Relaxed structures from a DFT study of interstitial H near the interface of Si4O5N2 on Si(001)

They can include metastable forms and reference structures, such as a clean host or a free molecule. Learned potentials proposed many of the starting structures, and made any amorphous part.

A periodic cell (H7N22O54Si154, charge +1), relaxed in r2SCAN:
237
Lattice="11.5491 0 0 0 11.5491 0 -0.5436 -0.5228 28.8671" pbc="T T T"
O 10.947 7.293 0.146
O 0.409 11.349 0.295
O 3.297 11.288 0.335
Si 9.304 3.842 0.545
Si 10.306 11.426 0.482
Si 2.204 3.57 0.632
O 5.176 6.006 0.587
Si 4.665 7.532 0.632
Si 4.954 11.252 0.605
Si 5.199 3.268 0.804
Si 2.359 7.357 0.893
Si 9.493 7.445 0.979
Si 1.847 11.455 1.106
H 1.613 8.725 1.24
Si 9.563 1.79 1.793
O 5.629 8.071 1.813
Si 9.551 9.579 1.932
Si 5.491 5.204 2.034
Si 5.49 1.448 2.118
Si 1.783 5.467 2.091
Si 1.841 1.889 2.244
Si 9.378 5.514 2.204
Si 5.579 9.668 2.255
Si 1.779 9.659 2.554
Si 7.589 1.711 3.251
Si 11.342 1.859 3.404
Si 11.37 5.549 3.446
Si 7.401 5.592 3.413
Si 7.636 9.645 3.394
Si 3.676 5.517 3.517
Si 3.71 1.701 3.621
Si 11.265 9.447 3.557
Si 3.756 9.494 3.729
Si 7.502 3.635 4.729
Si 7.501 7.595 4.7
Si 7.586 -0.07 4.814
Si 11.354 -0.088 4.799
Si 11.351 7.478 4.834
Si 3.71 3.649 4.929
Si 11.376 3.688 4.871
Si 3.7 7.46 4.888
Si 3.632 11.411 5.027
Si 9.398 7.518 6.148
Si 9.466 -0.111 6.206
Si 1.749 3.665 6.238
Si 5.656 3.653 6.22
Si 9.41 3.687 6.169
Si 1.736 7.517 6.196
Si 5.649 7.538 6.188
Si 5.654 11.402 6.208
Si 1.669 11.415 6.253
Si 9.416 5.614 7.547
Si 1.708 9.46 7.539
Si 9.442 9.467 7.515
Si 5.623 1.743 7.588
Si 1.728 1.764 7.612
Si 9.453 1.785 7.581
Si 1.746 5.609 7.582
Si 5.651 5.608 7.555
Si 5.616 9.466 7.55
Si 3.682 1.739 8.921
Si 7.531 1.74 8.945
Si 3.7 5.619 8.917
Si 11.354 5.617 8.928
Si 3.65 9.483 8.871
Si 7.536 9.477 8.912
Si 11.356 9.471 8.906
Si 11.368 1.764 8.96
Si 7.532 5.616 8.955
Si -0.174 -0.175 10.314
Si 3.66 -0.181 10.284
Si 7.523 -0.174 10.323
Si -0.173 3.681 10.295
Si 3.686 3.664 10.26
Si 7.517 3.665 10.276
Si -0.173 7.573 10.273
Si 3.661 7.583 10.254
Si 7.531 7.57 10.281
Si 1.772 3.647 11.635
Si 9.436 3.629 11.614
Si 5.596 3.673 11.631
Si 9.463 7.595 11.629
Si 5.582 7.65 11.61
Si 1.765 -0.183 11.687
Si 5.564 -0.172 11.664
Si 9.456 -0.168 11.683
Si 1.749 7.548 11.654
Si 9.479 5.601 12.838
Si 5.536 5.685 12.847
Si 5.562 1.747 13.017
Si 1.756 5.576 12.961
Si 1.747 1.744 13.059
Si 9.443 1.749 13.055
Si 1.805 9.451 13.078
Si 5.615 9.513 13.112
Si 9.449 9.482 13.075
Si 7.515 5.765 14.04
Si -0.215 5.426 14.245
Si 3.693 5.663 14.308
Si -0.183 1.698 14.439
Si 7.48 1.714 14.38
Si 3.674 1.802 14.437
Si -0.151 9.409 14.396
Si 3.713 9.45 14.527
Si 7.556 9.616 14.514
Si 7.326 3.849 15.283
Si -0.126 7.352 15.522
Si 7.527 7.539 15.587
Si 3.611 3.798 15.746
Si -0.182 -0.248 15.807
Si 3.737 -0.111 15.817
Si -0.265 3.602 15.833
Si 3.731 7.464 15.871
Si 7.623 -0.024 16.056
Si 9.066 3.848 16.745
Si 5.622 4.435 16.799
Si 9.485 7.075 16.769
Si 5.776 6.789 16.944
Si 1.681 6.87 16.925
Si 1.748 0.166 17.023
H 1.73 1.665 17.03
Si 1.701 4.363 17.063
Si 5.582 -0.052 17.313
N 9.284 5.419 17.403
Si 9.682 -0.051 17.473
O 8.303 2.749 17.776
O 1.365 7.837 18.223
O 5.363 10.099 18.209
O 6.042 3.944 18.344
N 5.653 1.333 18.43
N 9.771 7.623 18.408
O 10.245 1.109 18.524
O 1.981 3.7 18.546
O 6.275 6.966 18.503
O 9.472 10.224 18.458
Si 6.903 2.59 18.607
Si 9.698 5.995 18.939
Si 1.845 -0.064 19.358
O 11.13 5.427 19.447
Si 9.384 8.925 19.416
N 3.56 -0.115 19.615
O 3.412 8.655 19.559
Si 4.426 9.926 19.551
Si 1.804 8.364 19.681
Si 4.541 1.308 19.792
N 1.046 1.476 19.948
Si 7.131 7.05 19.879
Si 10.867 1.314 20.028
Si 1.922 3.027 20.026
N 7.796 8.652 20.009
N 1.182 9.98 20.047
O 7.405 2.312 20.111
N 8.479 5.911 20.114
N 3.485 2.516 20.567
O 1.352 7.09 20.672
O 7.558 -0.312 20.798
Si 0.443 5.689 20.804
O 10.367 9.015 20.759
O 5.41 9.691 20.814
O 10.6 -0.013 20.905
O 10.145 2.496 20.882
H 6.143 6.821 20.933
O 1.323 4.283 20.969
Si 7.015 9.735 21.061
Si 7.049 1.174 21.234
Si -0.107 10.185 21.17
N 5.368 1.148 21.347
Si 9.009 5.632 21.716
N 10.744 5.859 22.014
H 2.897 0.523 22.091
Si 3.88 1.609 22.069
Si 9.253 2.664 22.249
O 8.62 4.146 22.221
O 8.003 1.637 22.454
O 8.105 6.682 22.559
O 7.323 9.266 22.598
O 0.54 10.366 22.661
Si 7.236 7.812 23.304
O 5.649 7.419 23.357
O 10.184 2.448 23.546
O 3.948 2.053 23.643
H 1.26 4.719 23.695
Si 10.959 6.152 23.697
O 10.805 7.735 24.064
Si 1.013 10.889 24.144
H 7.077 4.379 24.33
N 0.863 5.446 24.278
O 3.235 8.096 24.319
O 2.522 -0.074 24.366
O 9.656 5.526 24.457
O 0.063 0.553 24.617
Si 4.713 7.514 24.67
Si 3.586 1.039 24.901
Si 10.495 1.669 24.919
N 7.839 7.748 24.913
N 0.882 9.485 25.112
N 7.115 4.952 25.163
Si 8.391 6.086 25.301
Si 10.912 8.754 25.326
O 4.922 0.273 25.408
O 4.604 6.037 25.374
O 9.792 9.912 25.418
Si 2.198 8.5 25.518
O 9.216 0.927 25.588
N 5.383 8.627 25.805
Si 1.35 5.539 25.925
O 11.017 2.779 25.963
Si 7.067 8.834 26.021
N 7.28 10.556 26.017
O 3.039 1.943 26.132
Si 5.74 5.151 26.156
O 1.809 7.069 26.181
Si 8.909 11.02 26.221
O 2.479 4.469 26.382
Si 5.94 -0.074 26.635
O 10.894 7.924 26.714
O 2.953 9.364 26.65
N 5.101 3.678 26.783
N 8.877 6.161 26.931
Si 3.409 3.288 26.991
N 0.007 5.255 26.979
Si 4.457 9.111 27.145
O 6.501 1.3 27.291
Si -0.398 3.62 27.323
O 6.299 6.036 27.416
Si 10.467 6.514 27.4
O 7.453 8.387 27.545
O 9.243 11.013 27.818
Si 6.083 2.754 27.908
Si 7.637 6.801 27.931
N 5.093 10.548 27.864
O 0.713 2.845 28.201
O 4.387 7.9 28.207
O 9.883 3.601 28.294
H 1.332 7.008 28.384
O 7.426 3.453 28.475
N 3.192 2.995 28.716

A periodic cell (H7N22O54Si154, charge -1), relaxed in r2SCAN:
237
Lattice="11.5491 0 0 0 11.5491 0 -0.5436 -0.5228 28.8671" pbc="T T T"
O 10.91 7.298 0.154
O 0.395 11.322 0.3
O 3.298 11.33 0.345
Si 9.283 3.837 0.544
Si 10.306 11.412 0.516
O 5.169 6.038 0.599
Si 4.943 11.271 0.64
Si 4.572 7.539 0.666
Si 5.038 3.303 0.847
Si 2.302 3.568 0.759
Si 9.47 7.443 1.005
Si 2.272 7.585 1.036
Si 1.836 11.351 1.143
Si 9.561 1.791 1.811
O 5.551 8.088 1.849
H 3.589 3.578 1.917
Si 5.495 5.231 2.037
Si 9.554 9.573 1.972
Si 5.488 1.476 2.136
Si 1.8 5.534 2.06
Si 9.4 5.507 2.221
Si 1.793 1.813 2.251
Si 5.532 9.678 2.296
Si 1.827 9.421 2.394
Si 7.578 1.721 3.256
Si 11.332 1.835 3.429
Si 7.409 5.618 3.409
Si 11.41 5.575 3.438
Si 7.617 9.655 3.398
Si 3.669 5.592 3.512
Si 11.342 9.45 3.526
Si 3.676 1.707 3.621
Si 3.693 9.572 3.76
Si 7.5 3.657 4.725
Si 7.512 7.613 4.713
Si 7.589 -0.059 4.822
Si 11.352 7.499 4.832
Si 11.351 11.439 4.804
Si 3.698 3.687 4.887
Si 11.375 3.703 4.855
Si 3.712 7.521 4.895
Si 3.649 11.456 5.066
Si 9.472 -0.113 6.212
Si 1.752 3.685 6.224
Si 5.638 3.674 6.2
Si 9.414 3.704 6.161
Si 1.741 7.54 6.195
Si 9.409 7.543 6.155
Si 5.654 7.565 6.196
Si 5.666 11.425 6.228
Si 1.669 11.434 6.259
Si 5.651 5.624 7.547
Si 9.42 5.63 7.543
Si 1.709 9.479 7.544
Si 9.443 9.48 7.533
Si 1.727 1.787 7.608
Si 5.632 1.774 7.589
Si 9.457 1.798 7.573
Si 1.747 5.627 7.574
Si 5.631 9.486 7.563
Si 3.684 1.757 8.916
Si 7.539 1.765 8.945
Si 3.701 5.635 8.912
Si 7.533 5.63 8.95
Si 11.358 5.634 8.925
Si 3.654 9.499 8.872
Si 7.541 9.492 8.928
Si 11.361 9.491 8.915
Si 11.37 1.786 8.958
Si -0.169 -0.152 10.316
Si 3.665 -0.163 10.282
Si 7.529 -0.151 10.326
Si -0.17 3.701 10.295
Si 3.69 3.681 10.258
Si 7.526 3.685 10.279
Si -0.169 7.588 10.275
Si 3.665 7.599 10.253
Si 7.534 7.581 10.287
Si 9.442 3.65 11.619
Si 1.777 3.663 11.635
Si 5.601 3.689 11.63
Si 9.468 7.609 11.631
Si 5.585 7.663 11.612
Si 1.77 -0.164 11.688
Si 5.568 -0.154 11.665
Si 9.462 -0.147 11.686
Si 1.753 7.564 11.655
Si 9.486 5.618 12.845
Si 5.541 5.699 12.849
Si 5.568 1.763 13.019
Si 1.763 5.591 12.963
Si 1.753 1.761 13.06
Si 9.449 1.768 13.058
Si 1.808 9.468 13.08
Si 5.62 9.528 13.111
Si 9.455 9.499 13.075
Si 7.52 5.781 14.042
Si -0.207 5.444 14.248
Si 3.7 5.676 14.312
Si -0.177 1.715 14.441
Si 7.486 1.73 14.383
Si 3.68 1.817 14.44
Si -0.148 9.427 14.402
Si 3.718 9.463 14.527
Si 7.563 9.628 14.514
Si 7.334 3.865 15.285
Si -0.12 7.369 15.528
Si 7.535 7.553 15.592
Si -0.181 -0.228 15.814
Si 3.74 -0.098 15.817
Si -0.255 3.619 15.833
Si 3.619 3.811 15.752
Si 3.739 7.477 15.874
Si 7.632 -0.012 16.056
Si 9.077 3.864 16.742
Si 5.632 4.449 16.803
Si 9.492 7.086 16.776
Si 5.785 6.802 16.949
Si 1.69 6.883 16.927
Si 1.753 0.179 17.027
H 1.739 1.677 17.044
Si 1.708 4.376 17.065
Si 5.591 -0.043 17.303
N 9.291 5.43 17.412
Si 9.688 -0.032 17.488
O 8.317 2.76 17.77
O 1.375 7.848 18.228
O 5.376 10.11 18.206
N 5.664 1.347 18.415
O 6.058 3.956 18.35
N 9.778 7.632 18.416
O 6.284 6.977 18.509
O 9.482 10.234 18.464
O 10.243 1.121 18.552
Si 6.918 2.598 18.601
O 1.982 3.711 18.55
Si 9.702 6.004 18.949
Si 1.851 -0.055 19.361
Si 9.391 8.933 19.422
O 11.135 5.439 19.457
Si 4.437 9.939 19.548
N 3.57 -0.104 19.601
O 3.424 8.666 19.56
Si 1.814 8.373 19.687
Si 4.552 1.321 19.775
Si 7.138 7.059 19.889
N 1.052 1.485 19.958
Si 1.929 3.038 20.03
N 7.803 8.662 20.013
Si 10.875 1.321 20.056
O 7.43 2.312 20.1
N 8.483 5.918 20.122
N 1.193 9.988 20.051
N 3.496 2.523 20.556
O 1.362 7.098 20.675
O 7.577 -0.305 20.802
Si 0.444 5.7 20.819
O 10.378 9.018 20.76
O 5.42 9.709 20.81
O 10.613 -0.014 20.919
O 10.167 2.496 20.928
H 6.14 6.834 20.934
O 1.327 4.293 20.972
Si 7.025 9.744 21.071
Si 7.068 1.183 21.23
Si -0.095 10.184 21.183
N 5.386 1.155 21.319
Si 9.008 5.65 21.735
N 10.743 5.881 22.021
H 2.914 0.513 22.058
Si 3.897 1.6 22.053
O 8.627 4.157 22.227
Si 9.266 2.677 22.294
O 8.009 1.65 22.458
O 8.089 6.707 22.547
O 7.327 9.28 22.603
O 0.552 10.346 22.665
Si 7.228 7.828 23.326
O 5.638 7.455 23.367
O 3.988 2.023 23.616
O 10.173 2.476 23.606
Si 10.951 6.191 23.711
H 1.18 4.699 23.757
O 10.789 7.778 24.05
Si 1.022 10.881 24.153
O 2.538 -0.093 24.324
H 7.1 4.367 24.339
N 0.848 5.492 24.291
O 3.229 8.103 24.342
O 9.638 5.56 24.444
O 0.071 0.558 24.588
Si 4.71 7.525 24.697
Si 3.597 1.019 24.883
N 7.834 7.765 24.924
Si 10.527 1.679 24.973
N 7.111 4.969 25.149
N 0.881 9.489 25.13
Si 8.38 6.098 25.32
Si 10.904 8.766 25.343
O 4.921 0.262 25.421
O 4.609 6.037 25.363
O 9.792 9.93 25.44
O 9.245 0.935 25.628
Si 2.198 8.504 25.552
N 5.377 8.632 25.831
O 3.001 1.956 26.041
O -0.446 2.755 26.016
Si 1.334 5.55 25.953
Si 7.058 8.845 26.046
N 7.277 10.567 26.033
Si 5.735 5.136 26.155
O 1.804 7.077 26.211
O 2.469 4.463 26.302
Si 8.906 11.029 26.261
Si 5.934 -0.065 26.671
O 10.881 7.905 26.703
O 2.956 9.382 26.663
N 5.098 3.666 26.752
Si 3.399 3.283 26.928
N 8.867 6.165 26.94
N 0.003 5.249 27.01
Si 4.452 9.111 27.189
O 6.491 1.313 27.305
Si -0.37 3.603 27.401
O 6.294 6.037 27.401
Si 10.459 6.505 27.422
O 7.453 8.384 27.559
Si 7.621 6.794 27.949
N 5.095 10.55 27.891
O 9.222 11.007 27.851
Si 6.007 2.744 27.979
O 9.8 3.573 28.219
O 4.373 7.893 28.229
O 0.678 2.887 28.359
O 7.359 3.452 28.549
N 3.166 2.973 28.59
H 1.203 7.324 28.551

A periodic cell (H7N22O54Si154, charge -1), relaxed in r2SCAN:
237
Lattice="11.5491 0 0 0 11.5491 0 -0.5436 -0.5228 28.8671" pbc="T T T"
O 10.888 7.29 0.162
O 0.396 11.342 0.318
O 3.298 11.33 0.318
Si 10.302 11.41 0.51
Si 2.19 3.567 0.648
Si 9.294 3.841 0.572
O 5.156 6.024 0.588
Si 4.939 11.263 0.628
Si 4.574 7.54 0.664
Si 5.208 3.276 0.808
Si 2.267 7.62 0.901
Si 9.448 7.442 1.011
Si 1.851 11.343 1.139
O 5.766 8.152 1.63
Si 9.558 1.786 1.815
Si 1.78 5.553 1.949
Si 5.491 5.211 2.009
Si 9.554 9.572 1.975
Si 5.475 1.466 2.134
Si 1.848 1.831 2.229
Si 9.379 5.513 2.24
Si 5.572 9.657 2.25
Si 1.846 9.39 2.367
H 3.898 7.085 2.46
Si 7.574 1.724 3.263
Si 11.362 1.861 3.406
Si 7.384 5.598 3.409
Si 11.427 5.564 3.402
Si 3.671 5.747 3.388
Si 7.62 9.66 3.408
Si 11.363 9.446 3.505
Si 3.699 1.755 3.642
Si 3.722 9.502 3.726
Si 7.483 3.652 4.735
Si 7.482 7.605 4.709
Si 7.587 -0.057 4.827
Si 11.388 3.711 4.849
Si 11.361 7.493 4.814
Si 11.374 11.443 4.773
Si 3.687 3.767 4.86
Si 3.678 7.514 4.969
Si 3.657 11.427 4.997
Si 9.415 3.702 6.149
Si 9.403 7.53 6.131
Si 9.489 -0.104 6.189
Si 1.762 3.682 6.222
Si 5.61 3.676 6.195
Si 1.711 7.537 6.238
Si 5.642 7.559 6.222
Si 1.69 11.429 6.231
Si 5.651 11.431 6.213
Si 9.416 5.626 7.536
Si 1.696 9.49 7.549
Si 9.443 9.48 7.507
Si 1.725 1.78 7.594
Si 5.623 1.777 7.58
Si 9.461 1.797 7.565
Si 1.732 5.612 7.588
Si 5.648 5.615 7.557
Si 5.624 9.495 7.561
Si 3.678 1.755 8.911
Si 7.535 1.759 8.933
Si 3.694 5.631 8.914
Si 11.346 5.623 8.931
Si 3.647 9.5 8.871
Si 7.542 9.5 8.915
Si 11.348 9.496 8.913
Si 11.371 1.774 8.953
Si 7.533 5.623 8.95
Si -0.184 -0.155 10.322
Si 3.657 -0.163 10.281
Si 7.528 -0.152 10.324
Si -0.178 3.688 10.296
Si 3.682 3.676 10.258
Si 7.524 3.676 10.276
Si -0.177 7.587 10.27
Si 3.658 7.597 10.251
Si 7.531 7.583 10.276
Si 9.436 3.637 11.621
Si 1.77 3.658 11.636
Si 5.596 3.684 11.627
Si 9.46 7.606 11.629
Si 5.581 7.661 11.606
Si 1.761 -0.168 11.687
Si 5.563 -0.156 11.66
Si 9.453 -0.15 11.695
Si 1.745 7.561 11.652
Si 9.479 5.611 12.841
Si 5.536 5.696 12.846
Si 5.56 1.759 13.019
Si 1.753 5.588 12.961
Si 1.743 1.756 13.062
Si 9.439 1.761 13.068
Si 1.801 9.463 13.079
Si 5.613 9.525 13.108
Si 9.446 9.493 13.078
Si 7.514 5.773 14.043
Si -0.216 5.438 14.25
Si 3.692 5.673 14.309
Si -0.185 1.709 14.447
Si 7.475 1.724 14.389
Si 3.671 1.812 14.44
Si -0.154 9.419 14.401
Si 3.711 9.459 14.527
Si 7.552 9.623 14.517
Si 7.324 3.859 15.291
Si -0.128 7.363 15.53
Si 7.526 7.547 15.593
Si -0.188 -0.239 15.814
Si 3.732 -0.102 15.821
Si -0.267 3.613 15.84
Si 3.608 3.808 15.75
Si 3.731 7.474 15.875
Si 7.617 -0.017 16.062
Si 9.063 3.858 16.751
Si 5.618 4.444 16.805
Si 9.484 7.083 16.778
Si 1.681 6.879 16.932
Si 1.744 0.17 17.031
Si 5.776 6.797 16.95
H 1.729 1.668 17.052
Si 1.699 4.371 17.07
Si 5.576 -0.046 17.317
N 9.283 5.427 17.416
Si 9.676 -0.043 17.48
O 8.3 2.76 17.787
O 1.365 7.843 18.235
O 5.358 10.106 18.218
N 5.646 1.34 18.437
O 6.036 3.951 18.355
N 9.771 7.631 18.42
O 10.237 1.116 18.536
O 6.278 6.971 18.511
O 9.469 10.232 18.47
Si 6.897 2.596 18.612
O 1.979 3.706 18.556
Si 9.697 6.002 18.95
Si 1.838 -0.061 19.367
Si 9.381 8.932 19.428
O 11.129 5.436 19.462
N 3.555 -0.11 19.623
O 3.408 8.661 19.572
Si 4.422 9.933 19.561
Si 1.799 8.369 19.694
Si 4.535 1.314 19.8
Si 7.132 7.054 19.89
Si 10.861 1.319 20.04
N 1.039 1.482 19.958
Si 1.918 3.033 20.035
N 7.793 8.658 20.017
O 7.4 2.313 20.116
N 8.48 5.915 20.125
N 1.178 9.985 20.062
N 3.479 2.519 20.577
O 1.349 7.094 20.684
O 7.553 -0.309 20.807
Si 0.437 5.694 20.824
O 10.364 9.021 20.771
O 5.407 9.697 20.821
O 10.593 -0.011 20.911
O 10.141 2.499 20.897
H 6.136 6.824 20.936
O 1.318 4.287 20.978
Si 7.012 9.736 21.076
Si 7.044 1.177 21.241
Si -0.111 10.192 21.189
N 5.364 1.151 21.351
Si 9.006 5.642 21.735
N 10.741 5.862 22.031
H 2.896 0.517 22.091
Si 3.875 1.606 22.083
O 8.613 4.151 22.224
Si 9.247 2.67 22.267
O 7.995 1.644 22.46
O 8.09 6.697 22.551
O 7.319 9.27 22.609
O 0.531 10.38 22.674
Si 7.225 7.814 23.326
O 5.637 7.431 23.36
O 3.946 2.046 23.649
O 10.171 2.448 23.562
Si 10.953 6.162 23.723
H 1.2 4.68 23.766
O 10.799 7.75 24.058
Si 1 10.897 24.171
H 7.07 4.381 24.325
N 0.853 5.46 24.309
O 3.222 8.094 24.326
O 2.508 -0.061 24.365
O 9.635 5.538 24.453
O 0.05 0.565 24.63
Si 4.702 7.516 24.684
Si 3.579 1.039 24.923
Si 10.478 1.676 24.949
N 7.833 7.746 24.923
N 0.87 9.487 25.123
N 7.102 4.951 25.158
Si 8.376 6.082 25.326
Si 10.897 8.756 25.337
O 4.911 0.264 25.415
O 4.596 6.026 25.356
O 9.785 9.923 25.419
Si 2.195 8.51 25.538
O 9.201 0.923 25.601
N 5.373 8.627 25.809
O 10.983 2.801 25.976
Si 1.345 5.553 25.969
Si 7.051 8.828 26.038
N 7.271 10.549 26.022
O 3.024 1.953 26.133
Si 5.723 5.142 26.158
O 1.8 7.084 26.199
Si 8.896 11.015 26.247
O 2.476 4.471 26.382
O 2.96 9.405 26.629
Si 5.926 -0.09 26.654
O 10.858 7.909 26.705
N 5.095 3.667 26.777
N 8.86 6.147 26.948
Si 3.4 3.291 27.018
N 0.002 5.259 27.012
Si 4.443 9.091 27.175
O 6.498 1.293 27.275
Si -0.391 3.617 27.357
O 6.288 6.031 27.401
Si 10.45 6.51 27.431
O 7.449 8.376 27.552
O 9.236 11.004 27.835
Si 6.082 2.744 27.913
N 5.094 10.533 27.881
Si 7.612 6.79 27.956
O 0.742 2.818 28.169
O 4.338 7.842 28.157
O 9.907 3.595 28.345
O 7.445 3.433 28.45
H 1.061 7.455 28.498
N 3.193 2.992 28.727

A periodic cell (H7N22O54Si154, charge +1), relaxed in r2SCAN:
237
Lattice="11.5491 0 0 0 11.5491 0 -0.5436 -0.5228 28.8671" pbc="T T T"
O 11.152 7.365 0.223
O 0.385 11.368 0.245
O 3.294 11.268 0.331
Si 10.296 11.456 0.482
Si 2.187 3.503 0.619
Si 9.331 3.852 0.572
O 5.098 6.01 0.592
Si 4.8 7.577 0.621
Si 4.942 11.251 0.617
Si 5.2 3.269 0.83
Si 1.321 7.5 0.919
Si 9.528 7.496 1.075
Si 1.818 11.324 1.091
H 3.512 7.777 1.323
O 5.992 8.156 1.547
Si 9.567 1.801 1.818
Si 5.439 5.216 2.042
Si 1.703 5.45 2.01
Si 9.56 9.636 1.99
Si 5.477 1.446 2.13
Si 1.83 1.79 2.219
Si 9.38 5.519 2.232
Si 5.621 9.646 2.219
Si 1.674 9.378 2.321
Si 7.576 1.721 3.257
Si 11.352 1.848 3.418
Si 7.369 5.623 3.403
Si 7.624 9.666 3.433
Si 11.369 5.517 3.483
Si 3.595 5.551 3.472
Si 3.683 1.683 3.616
Si 3.669 9.425 3.578
Si 11.295 9.489 3.584
Si 7.482 3.654 4.72
Si 7.485 7.607 4.716
Si 11.345 -0.08 4.828
Si 7.582 -0.047 4.838
Si 11.33 7.49 4.828
Si 3.661 3.66 4.885
Si 11.352 3.665 4.897
Si 3.663 7.474 4.861
Si 3.625 11.332 4.941
Si 9.461 -0.101 6.226
Si 1.735 3.661 6.244
Si 5.613 3.667 6.187
Si 9.382 3.683 6.178
Si 1.714 7.516 6.192
Si 5.613 7.541 6.174
Si 9.387 7.519 6.155
Si 1.69 11.398 6.231
Si 5.618 11.389 6.18
Si 5.626 5.611 7.542
Si 1.697 9.457 7.538
Si 5.597 9.466 7.543
Si 9.428 9.47 7.521
Si 1.731 1.748 7.6
Si 5.59 1.745 7.554
Si 9.43 1.789 7.598
Si 1.731 5.609 7.581
Si 9.401 5.614 7.551
Si 3.672 1.742 8.921
Si 7.495 1.742 8.934
Si 3.684 5.621 8.917
Si 7.509 5.616 8.948
Si 11.342 5.616 8.93
Si 3.636 9.483 8.872
Si 7.516 9.476 8.909
Si 11.346 9.473 8.908
Si 11.364 1.761 8.952
Si -0.185 -0.173 10.314
Si 3.651 -0.179 10.285
Si 7.502 -0.172 10.319
Si -0.178 3.678 10.293
Si 3.675 3.666 10.262
Si 7.497 3.665 10.271
Si -0.184 7.573 10.275
Si 3.651 7.584 10.255
Si 7.514 7.569 10.28
Si 1.764 3.649 11.64
Si 9.423 3.627 11.607
Si 5.584 3.677 11.636
Si 9.45 7.594 11.626
Si 5.571 7.651 11.614
Si 1.755 -0.18 11.689
Si 5.552 -0.171 11.669
Si 9.44 -0.165 11.678
Si 1.739 7.549 11.656
Si 9.469 5.599 12.837
Si 5.527 5.688 12.854
Si 5.553 1.75 13.022
Si 1.749 5.579 12.967
Si 1.74 1.746 13.064
Si 9.433 1.75 13.055
Si 1.797 9.452 13.081
Si 5.606 9.513 13.117
Si 9.437 9.484 13.072
Si 7.508 5.767 14.045
Si -0.225 5.43 14.248
Si 3.686 5.666 14.317
Si -0.193 1.7 14.442
Si 7.472 1.719 14.385
Si 3.667 1.803 14.445
Si -0.161 9.41 14.396
Si 3.705 9.45 14.534
Si 7.549 9.615 14.518
Si 7.323 3.853 15.293
Si -0.134 7.356 15.529
Si 7.522 7.54 15.597
Si -0.187 -0.249 15.809
Si 3.734 -0.111 15.825
Si -0.27 3.606 15.836
Si 3.607 3.8 15.755
Si 3.728 7.467 15.883
Si 7.617 -0.023 16.058
Si 9.065 3.855 16.754
Si 5.619 4.437 16.811
Si 9.481 7.079 16.782
Si 1.676 6.876 16.934
Si 1.743 0.168 17.028
H 1.723 1.667 17.036
Si 5.775 6.791 16.962
Si 1.696 4.369 17.067
Si 5.581 -0.054 17.32
N 9.284 5.423 17.422
Si 9.678 -0.048 17.474
O 8.304 2.752 17.781
O 1.363 7.839 18.238
O 5.367 10.102 18.228
N 5.654 1.335 18.435
O 6.042 3.945 18.357
N 9.766 7.632 18.423
O 10.25 1.118 18.515
O 6.279 6.965 18.522
O 9.461 10.235 18.471
Si 6.904 2.59 18.611
O 1.973 3.711 18.555
Si 9.7 6.003 18.955
Si 1.846 -0.057 19.365
Si 9.38 8.935 19.43
O 11.131 5.44 19.471
N 3.561 -0.11 19.627
O 3.411 8.662 19.574
Si 4.428 9.931 19.569
Si 1.803 8.372 19.694
Si 4.543 1.314 19.796
Si 7.135 7.053 19.899
Si 10.867 1.327 20.02
N 1.047 1.485 19.954
Si 1.925 3.035 20.031
N 7.796 8.655 20.033
O 7.413 2.304 20.113
N 8.488 5.92 20.14
N 1.182 9.989 20.061
N 3.49 2.526 20.569
O 1.356 7.1 20.691
O 7.559 -0.317 20.832
Si 0.453 5.696 20.822
O 10.365 9.029 20.774
O 5.408 9.692 20.836
O 10.588 0.001 20.893
O 10.146 2.511 20.874
O 1.332 4.291 20.983
H 6.154 6.821 20.961
Si 7.013 9.731 21.09
Si 7.052 1.175 21.243
Si -0.113 10.207 21.174
N 5.372 1.156 21.35
Si 9.026 5.638 21.738
N 10.76 5.862 22.045
H 2.898 0.544 22.1
Si 3.888 1.624 22.073
Si 9.261 2.668 22.247
O 8.636 4.154 22.245
O 8.008 1.648 22.46
O 8.142 6.684 22.604
O 7.323 9.257 22.629
O 0.523 10.422 22.667
Si 7.262 7.805 23.344
O 5.683 7.386 23.401
O 10.203 2.44 23.535
O 3.971 2.066 23.646
H 1.313 4.762 23.709
Si 10.981 6.155 23.726
O 10.804 7.737 24.101
Si 1.014 10.928 24.15
N 0.895 5.465 24.305
O 3.265 8.065 24.325
O 2.522 -0.036 24.363
H 7.141 4.361 24.459
O 9.695 5.528 24.52
O 0.069 0.578 24.673
Si 4.743 7.499 24.707
Si 3.6 1.059 24.906
Si 10.483 1.689 24.928
N 7.866 7.752 24.96
N 0.895 9.498 25.084
N 7.174 4.962 25.273
Si 10.928 8.784 25.334
O 4.922 0.272 25.419
Si 8.438 6.106 25.362
O 9.803 9.932 25.444
O 4.659 6.04 25.451
Si 2.217 8.524 25.497
O 9.199 0.941 25.58
N 5.4 8.62 25.836
Si 1.407 5.567 25.945
O 10.944 2.834 25.966
N 7.277 10.56 26.022
O 3.07 1.974 26.134
Si 7.076 8.843 26.056
O 1.829 7.107 26.202
Si 8.9 11.04 26.23
Si 5.79 5.171 26.253
O 2.527 4.496 26.397
O 2.968 9.452 26.574
Si 5.933 -0.082 26.651
O 10.937 7.974 26.748
N 5.134 3.696 26.84
Si 3.437 3.302 27.018
N 0.063 5.275 27.008
N 8.95 6.205 27.005
Si 4.429 9.12 27.141
O 6.485 1.289 27.317
Si -0.379 3.631 27.337
Si 10.551 6.546 27.39
O 6.367 6.058 27.522
O 7.483 8.416 27.586
O 9.202 -0.499 27.829
Si 6.106 2.746 27.949
N 5.097 10.527 27.88
Si 7.709 6.85 27.996
O 0.744 2.802 28.139
O 4.191 7.855 28.122
O 9.955 3.681 28.377
O 7.483 3.426 28.457
H 1.429 7.177 28.482
N 3.198 2.979 28.73
